Relaxed surfaces of TiTaCu (P4/nmm)

Miller indices refer to the conventional cell with roughly a = 3.2 Å, c = 9.1 Å. A slab's termination, or an adsorbate's site, needn't be the most stable one. Unless it was free, the lattice is the bulk crystal's, which may come from another functional.

A (001) slab with H added as an adsorbate (Cu8HTa8Ti8), relaxed in RPBE with the first 12 atoms held:
25
Lattice="6.5098 0 0 0 6.5098 0 0 0 22.7582" pbc="T T F"
Cu 0.814 0.814 6.226
Cu 4.069 0.814 6.226
Cu 0.814 4.069 6.226
Cu 4.069 4.069 6.226
Ti 2.441 2.441 7.653
Ti 5.696 2.441 7.653
Ti 2.441 5.696 7.653
Ti 5.696 5.696 7.653
Ta 0.814 0.814 9.29
Ta 4.069 0.814 9.29
Ta 0.814 4.069 9.29
Ta 4.069 4.069 9.29
Ta 2.425 2.441 10.958
Ta 5.713 2.441 10.958
Ta 2.412 5.696 10.985
Ta 5.726 5.696 10.985
Ti 4.069 0.834 12.52
Ti 4.069 4.048 12.52
Ti 0.814 0.894 12.713
Ti 0.814 3.985 12.714
Cu 2.657 2.443 14.049
Cu 5.48 2.443 14.049
Cu 2.631 5.694 14.023
Cu 5.507 5.694 14.023
H 0.814 2.441 14.199

A (001) slab with H added as an adsorbate (Cu8HTa8Ti8), relaxed in RPBE with the first 12 atoms held:
25
Lattice="6.5098 0 0 0 6.5098 0 0 0 22.7582" pbc="T T F"
Cu 0.814 0.814 6.226
Cu 4.069 0.814 6.226
Cu 0.814 4.069 6.226
Cu 4.069 4.069 6.226
Ti 2.441 2.441 7.653
Ti 5.696 2.441 7.653
Ti 2.441 5.696 7.653
Ti 5.696 5.696 7.653
Ta 0.814 0.814 9.29
Ta 4.069 0.814 9.29
Ta 0.814 4.069 9.29
Ta 4.069 4.069 9.29
Ta 5.698 5.698 10.938
Ta 2.432 2.432 10.996
Ta 5.713 2.437 10.971
Ta 2.437 5.713 10.971
Ti 4.115 0.799 12.588
Ti 0.799 4.115 12.588
Ti 4.065 4.065 12.592
Ti 0.774 0.774 12.69
Cu 2.405 2.405 13.992
Cu 5.674 2.494 14.044
Cu 2.494 5.674 14.044
Cu 5.595 5.595 14.086
H 1.259 1.259 14.556

A (001) slab with H added as an adsorbate (Cu8HTa8Ti8), relaxed in RPBE with the first 12 atoms held:
25
Lattice="6.5098 0 0 0 6.5098 0 0 0 22.7582" pbc="T T F"
Cu 0.814 0.814 6.226
Cu 4.069 0.814 6.226
Cu 0.814 4.069 6.226
Cu 4.069 4.069 6.226
Ti 2.441 2.441 7.653
Ti 5.696 2.441 7.653
Ti 2.441 5.696 7.653
Ti 5.696 5.696 7.653
Ta 0.814 0.814 9.29
Ta 4.069 0.814 9.29
Ta 0.814 4.069 9.29
Ta 4.069 4.069 9.29
Ta 2.441 2.441 10.969
Ta 5.697 2.441 10.969
Ta 2.441 5.697 10.969
Ta 5.697 5.697 10.969
Ti 0.814 0.814 12.593
Ti 4.069 0.814 12.58
Ti 0.814 4.069 12.58
Ti 4.069 4.069 12.662
Cu 2.363 2.363 14.049
Cu 5.774 2.363 14.049
Cu 2.363 5.774 14.049
Cu 5.774 5.774 14.049
H 0.814 0.814 14.544
